Relaxed structures from a DFT study of Hf in place of Nb at the 180° domain wall on (11-20) in R3c LiNbO3

They can include metastable forms and reference structures, such as a clean host or a free molecule. Learned potentials proposed many of the starting structures, and made any amorphous part.

The defect with the wall at one place (HfLi44Nb43O132, charge -1), relaxed in r2SCAN+rVV10:
220
Lattice="9.2254 2.9541 0 -9.2254 5.9081 0 4.6119 1.4767 28.1051" pbc="T T T"
O -1.576 2.262 0.291
O 3.049 4.897 0.334
O -6.189 5.216 0.291
O -1.564 7.852 0.334
O 3.15 2.048 0.619
O -1.463 5.003 0.618
Nb 4.095 3.544 1.24
Nb -0.519 6.5 1.238
Nb -2.81 3.518 1.3
Li 0.187 3.575 1.329
Li 7.051 3.578 1.292
Nb -7.422 6.471 1.302
Li -4.424 6.53 1.33
Li 2.439 6.531 1.289
O 5.469 4.989 1.958
O 0.856 7.943 1.959
O 5.458 2.275 2.207
O 0.844 5.228 2.205
O 0.884 1.938 2.256
O -3.73 4.892 2.256
O -1.418 3.397 2.817
O -6.031 6.35 2.817
O 3.19 3.752 2.922
O -1.423 6.705 2.922
O 7.792 3.506 3.153
O 3.178 6.46 3.151
Nb -0.521 2.037 3.825
Li 2.497 2.077 3.813
Nb -5.134 4.99 3.825
Li -2.114 5.031 3.817
Nb 1.779 4.995 3.83
Li 4.768 4.98 3.839
Nb -2.83 7.947 3.833
Li 0.153 7.933 3.844
O 0.887 3.488 4.497
O -3.726 6.441 4.496
O 0.883 0.77 4.722
O -3.728 3.724 4.722
O 5.528 3.393 4.825
O 0.915 6.346 4.827
O 3.216 4.873 5.386
O -1.395 7.82 5.389
O -1.417 2.25 5.464
O -6.029 5.205 5.464
O 3.199 2.01 5.703
O -1.41 4.96 5.71
Nb 1.773 0.582 6.383
Nb -2.84 3.533 6.384
Li 0.183 3.547 6.396
Nb 4.087 3.524 6.379
Li 7.09 3.521 6.37
Li -4.44 6.493 6.385
Nb -0.519 6.471 6.39
Li 2.469 6.473 6.38
O 5.504 4.973 7.045
O 0.893 7.931 7.046
O 5.514 2.246 7.274
O 0.908 5.213 7.293
O 0.895 1.921 7.364
O -3.718 4.876 7.361
O -1.414 3.396 7.939
O -6.024 6.353 7.937
O 3.192 3.712 8.011
O -1.413 6.673 8.024
O 7.817 3.492 8.259
O 3.208 6.452 8.258
Nb -0.54 2.057 8.94
Li 2.466 2.058 8.924
Nb 6.386 2.067 8.942
Nb -5.148 5.012 8.936
Li -2.138 5.014 8.938
Li 0.155 7.965 8.944
Nb 1.794 5.01 8.972
Li 4.767 5.023 8.958
O 0.88 3.49 9.597
O -3.728 6.45 9.591
O 10.102 3.728 9.838
O 5.507 6.701 9.841
O 5.505 3.42 9.88
O 0.902 6.361 9.915
O 3.219 4.865 10.46
O -1.405 7.82 10.48
O 7.795 5.2 10.584
O 3.189 8.158 10.586
O 3.159 2.009 10.797
O -1.413 4.959 10.816
Nb 4.094 3.476 11.509
Li 7.079 3.521 11.471
Nb 10.996 3.528 11.488
Li 0.195 3.566 11.508
Li -4.43 6.508 11.484
Nb -0.524 6.468 11.492
Li 2.51 6.457 11.518
Nb 6.384 6.486 11.501
O 5.478 4.992 12.146
O 0.873 7.938 12.152
O 5.46 2.284 12.291
O 0.897 5.24 12.392
O 0.888 1.924 12.49
O -3.747 4.867 12.495
O -1.436 3.415 13.068
O 3.149 3.749 13.111
O -6.063 6.356 13.068
O -1.427 6.66 13.119
O 7.835 3.531 13.346
O 3.184 6.448 13.423
Li 2.464 2.122 14.021
Hf 6.458 2.101 14.048
Li -2.118 5.049 14.028
Nb 8.74 5.037 14.045
Li 4.751 5.101 14.007
Li 0.205 8.032 14.023
Nb 1.83 5.074 14.074
Nb 4.143 8.039 14.083
O 0.869 3.52 14.67
O -3.798 6.405 14.736
O 5.317 3.486 15.002
O 9.98 3.74 15.049
O 0.742 6.373 15.004
O 5.36 6.663 15.059
O 3.027 4.842 15.675
O 7.694 5.165 15.679
O -1.525 7.801 15.71
O 3.051 8.113 15.694
O 2.979 2.109 15.973
O -1.628 5.05 15.979
Li 8.294 3.535 16.644
Li 1.351 3.58 16.629
Nb 4.343 3.601 16.602
Li -3.287 6.507 16.647
Li 3.657 6.471 16.637
Nb 6.621 6.517 16.571
Nb -0.306 6.577 16.636
Nb 2.018 9.486 16.588
O 5.254 5.093 17.318
O 0.666 8.039 17.317
O 5.246 2.23 17.61
O 9.899 4.852 17.552
O 0.628 5.185 17.627
O 5.292 7.806 17.556
O 2.927 3.711 18.181
O -1.679 6.657 18.19
O 7.544 6.295 18.278
O 2.941 9.269 18.277
O 7.571 3.6 18.51
O 2.957 6.567 18.512
Li 3.637 2.089 19.142
Li -0.974 5.03 19.144
Nb 2.033 5.062 19.136
Li 5.958 5.091 19.172
Nb 8.953 5.091 19.165
Nb -2.582 8.023 19.157
Li 1.356 8.039 19.182
Nb 4.345 8.037 19.164
O 0.616 3.63 19.857
O -3.993 6.583 19.852
O 5.244 3.401 20.075
O 0.631 6.361 20.083
O 9.829 3.731 20.188
O 5.219 6.685 20.189
O 2.917 4.855 20.815
O 7.529 5.19 20.755
O -1.696 7.814 20.818
O 2.917 8.147 20.751
O 2.929 2.141 21.055
O -1.684 5.096 21.057
Li 1.35 3.601 21.727
Nb 4.337 3.601 21.712
Li 8.262 3.576 21.708
Nb -0.268 6.549 21.715
Li 3.641 6.527 21.703
Nb 6.647 6.54 21.712
Li -3.267 6.551 21.731
Nb 2.032 9.495 21.708
O 5.223 5.107 22.399
O 0.61 8.061 22.402
O 9.848 4.877 22.648
O 5.235 7.829 22.648
O 5.212 2.251 22.712
O 0.6 5.2 22.715
O 2.903 3.728 23.276
O -1.712 6.683 23.276
O 7.534 6.35 23.386
O 2.92 9.302 23.384
O 7.541 3.632 23.605
O 2.928 6.584 23.605
Li 3.653 2.139 24.258
Nb 6.644 2.127 24.264
Li -0.96 5.094 24.26
Nb 2.032 5.08 24.268
Li 5.923 5.052 24.287
Nb 8.94 5.094 24.273
Li 1.311 8.007 24.286
Nb 4.325 8.049 24.272
O 0.631 3.62 24.953
O -3.984 6.576 24.951
O 5.236 3.374 25.182
O 0.623 6.327 25.182
O 9.836 3.731 25.291
O 5.223 6.686 25.291
O 2.964 4.849 25.899
O 7.536 5.185 25.851
O -1.649 7.802 25.897
O 2.923 8.14 25.851
O 12.178 5.091 26.145
O 7.565 8.045 26.145
Li 1.368 3.548 26.811
Li 8.23 3.549 26.771
Nb 11.227 3.607 26.795
Li -3.245 6.502 26.809
Li 3.619 6.504 26.77
Nb 6.614 6.561 26.795
Nb 4.326 3.583 26.858
Nb -0.288 6.539 26.857
O 5.27 5.076 27.486
O 0.657 8.03 27.486
O 5.369 2.227 27.769
O 9.998 4.866 27.815
O 0.756 5.182 27.768
O 5.385 7.82 27.816

The defect with the wall at one place (HfLi44Nb43O132, charge -1), relaxed in r2SCAN+rVV10:
220
Lattice="9.2254 2.9541 0 -9.2254 5.9081 0 4.6119 1.4767 28.1051" pbc="T T T"
O -1.575 2.264 0.296
O 3.053 4.896 0.334
O -6.188 5.217 0.295
O -1.559 7.852 0.335
O 3.151 2.049 0.62
O -1.463 5.005 0.618
Nb 4.096 3.544 1.243
Nb -0.515 6.497 1.242
Nb -2.811 3.517 1.297
Li 0.186 3.572 1.329
Li 7.056 3.58 1.294
Nb -7.426 6.472 1.296
Li -4.427 6.528 1.331
Li 2.443 6.533 1.29
O 5.469 4.988 1.959
O 0.857 7.942 1.96
O 5.459 2.274 2.207
O 0.844 5.227 2.205
O 0.885 1.939 2.26
O -3.728 4.891 2.259
O -1.417 3.397 2.819
O -6.03 6.351 2.818
O 3.189 3.753 2.923
O -1.423 6.706 2.923
O 7.791 3.506 3.156
O 3.177 6.459 3.153
Nb -0.522 2.039 3.825
Li 2.494 2.075 3.81
Nb -5.135 4.992 3.822
Li -2.118 5.029 3.816
Nb 1.777 4.997 3.833
Li 4.769 4.983 3.838
Nb -2.832 7.949 3.835
Li 0.154 7.936 3.844
O 0.886 3.49 4.5
O -3.726 6.442 4.497
O 0.883 0.769 4.722
O -3.728 3.723 4.722
O 5.524 3.394 4.827
O 0.91 6.346 4.83
O 3.211 4.878 5.389
O -1.399 7.822 5.394
O -1.416 2.251 5.465
O -6.027 5.206 5.464
O 3.196 2.014 5.702
O -1.411 4.963 5.713
Nb 1.774 0.582 6.382
Nb -2.841 3.533 6.384
Li 0.176 3.544 6.397
Nb 4.082 3.528 6.379
Li 7.089 3.527 6.37
Li -4.446 6.488 6.384
Nb -0.523 6.474 6.392
Li 2.469 6.479 6.385
O 5.504 4.97 7.046
O 0.895 7.928 7.045
O 5.505 2.243 7.274
O 0.903 5.213 7.301
O 0.895 1.919 7.362
O -3.718 4.876 7.357
O -1.413 3.395 7.936
O -6.023 6.353 7.934
O 3.192 3.715 8.018
O -1.41 6.677 8.032
O 7.811 3.486 8.262
O 3.204 6.447 8.265
Nb -0.543 2.054 8.939
Li 2.469 2.056 8.928
Nb 6.376 2.069 8.937
Nb -5.15 5.011 8.938
Li -2.136 5.013 8.937
Li 0.163 7.964 8.937
Nb 1.791 5.008 8.973
Li 4.769 5.019 8.96
O 0.882 3.486 9.596
O -3.727 6.448 9.591
O 10.103 3.72 9.832
O 5.508 6.695 9.831
O 5.498 3.412 9.89
O 0.898 6.354 9.93
O 3.212 4.861 10.482
O -1.418 7.828 10.501
O 7.797 5.199 10.576
O 3.188 8.158 10.579
O 3.164 2.011 10.809
O -1.406 4.966 10.82
Li 0.162 3.549 11.499
Nb 4.089 3.483 11.526
Li 7.063 3.537 11.484
Nb 10.983 3.541 11.491
Li -4.448 6.506 11.487
Nb -0.535 6.488 11.489
Li 2.517 6.476 11.514
Nb 6.372 6.5 11.5
O 5.486 4.988 12.15
O 0.882 7.927 12.159
O 5.466 2.281 12.309
O 0.904 5.218 12.398
O 0.889 1.933 12.473
O -3.74 4.879 12.468
O -1.419 3.404 13.048
O -6.053 6.346 13.051
O -1.396 6.633 13.149
O 3.176 3.723 13.156
O 7.838 3.516 13.362
O 3.208 6.43 13.425
Nb 1.794 5.04 14.047
Li 4.782 5.067 14.045
Hf -2.783 7.954 14.043
Li 2.428 2.054 14.064
Li -2.169 4.987 14.07
Nb 8.697 5.027 14.054
Li 0.227 8.006 14.064
Nb 4.094 8.021 14.086
O 0.877 3.517 14.701
O -3.785 6.373 14.746
O 10.108 3.768 14.972
O 5.492 6.672 14.977
O 5.462 3.47 15.108
O 0.865 6.361 15.068
O 3.136 4.892 15.671
O 7.771 5.233 15.693
O -1.417 7.861 15.683
O 3.115 8.165 15.696
O 3.16 2.025 15.95
O -1.444 4.981 15.951
Nb 4.142 3.527 16.521
Nb 11.015 3.538 16.649
Li 0.162 3.59 16.582
Li 7.116 3.586 16.583
Li -4.458 6.531 16.593
Nb -0.51 6.479 16.596
Li 2.467 6.525 16.586
Nb 6.393 6.483 16.634
O 5.457 5.011 17.311
O 0.847 7.954 17.287
O 5.353 2.252 17.621
O 9.978 4.898 17.565
O 0.75 5.217 17.612
O 5.369 7.851 17.563
O 3.092 3.699 18.247
O 7.7 6.325 18.207
O -1.54 6.64 18.249
O 3.082 9.283 18.197
O 7.596 3.586 18.531
O 2.98 6.549 18.532
Nb 2.054 5.016 19.113
Nb -2.596 8.001 19.127
Li 3.69 2.066 19.168
Li -0.908 5.016 19.192
Li 5.931 5.025 19.23
Nb 8.926 5.093 19.189
Li 1.327 7.964 19.224
Nb 4.321 8.032 19.187
O 0.661 3.61 19.862
O -3.961 6.558 19.864
O 5.293 3.369 20.117
O 0.673 6.322 20.115
O 9.859 3.71 20.172
O 5.246 6.662 20.172
O 7.548 5.195 20.732
O 2.936 8.151 20.727
O 2.943 4.839 20.832
O -1.675 7.784 20.828
O 2.955 2.129 21.055
O -1.658 5.079 21.06
Li 1.361 3.625 21.734
Nb 4.341 3.611 21.726
Li 8.245 3.557 21.7
Li 3.628 6.515 21.701
Li -3.249 6.573 21.735
Nb -0.264 6.566 21.712
Nb 6.644 6.555 21.717
Nb 2.028 9.51 21.704
O 5.244 5.104 22.41
O 0.63 8.062 22.408
O 9.863 4.875 22.64
O 5.249 7.824 22.639
O 5.213 2.247 22.735
O 0.601 5.201 22.737
O 2.909 3.717 23.288
O -1.706 6.672 23.29
O 7.546 6.34 23.377
O 2.932 9.292 23.372
O 7.553 3.625 23.603
O 2.94 6.577 23.603
Li 3.664 2.131 24.258
Li 5.94 5.05 24.293
Li -0.946 5.088 24.256
Nb 2.029 5.079 24.259
Nb 8.948 5.087 24.275
Nb -2.577 8.03 24.259
Li 1.325 8.007 24.288
Nb 4.33 8.046 24.274
O 0.634 3.613 24.956
O -3.981 6.569 24.954
O 5.245 3.376 25.19
O 0.634 6.33 25.191
O 9.843 3.727 25.287
O 5.229 6.684 25.287
O 7.541 5.187 25.844
O 2.929 8.142 25.844
O 2.962 4.845 25.901
O -1.649 7.801 25.903
O 12.183 5.088 26.145
O 7.571 8.042 26.145
Li 1.369 3.551 26.811
Li 8.228 3.551 26.772
Nb 11.232 3.608 26.801
Li -3.245 6.506 26.81
Li 3.615 6.504 26.769
Nb 6.618 6.562 26.797
Nb 4.324 3.592 26.851
Nb -0.289 6.545 26.855
O 5.273 5.078 27.487
O 0.662 8.031 27.488
O 5.366 2.23 27.772
O 10 4.864 27.813
O 0.753 5.183 27.772
O 5.388 7.82 27.814
